Relaxed crystal structures

Tl2BaTe2 (R-3m), relaxed in r2SCAN+rVV10:
{"group": "R-3m", "cell": {"a": 4.77, "c": 33.868}, "sites": [["Te", "6c", 0, 0, 0.2714], ["Tl", "6c", 0, 0, 0.4458], ["Ba", "3a", 0, 0, 0]]}

Cu2MgTe2 (R-3m), relaxed in r2SCAN+rVV10:
{"group": "R-3m", "cell": {"a": 4.28, "c": 20.99}, "sites": [["Te", "6c", 0, 0, 0.2428], ["Cu", "6c", 0, 0, 0.3835], ["Mg", "3a", 0, 0, 0]]}

Pt2HfTe2 (R-3m), relaxed in optB88-vdW:
{"group": "R-3m", "cell": {"a": 4.301, "c": 22.524}, "sites": [["Te", "6c", 0, 0, 0.2289], ["Pt", "6c", 0, 0, 0.39], ["Hf", "3a", 0, 0, 0]]}

Tl2BaTe2 (R-3m), relaxed in optB88-vdW:
{"group": "R-3m", "cell": {"a": 4.886, "c": 28.598}, "sites": [["Te", "6c", 0, 0, 0.4047], ["Tl", "6c", 0, 0, 0.2033], ["Ba", "3a", 0, 0, 0]]}
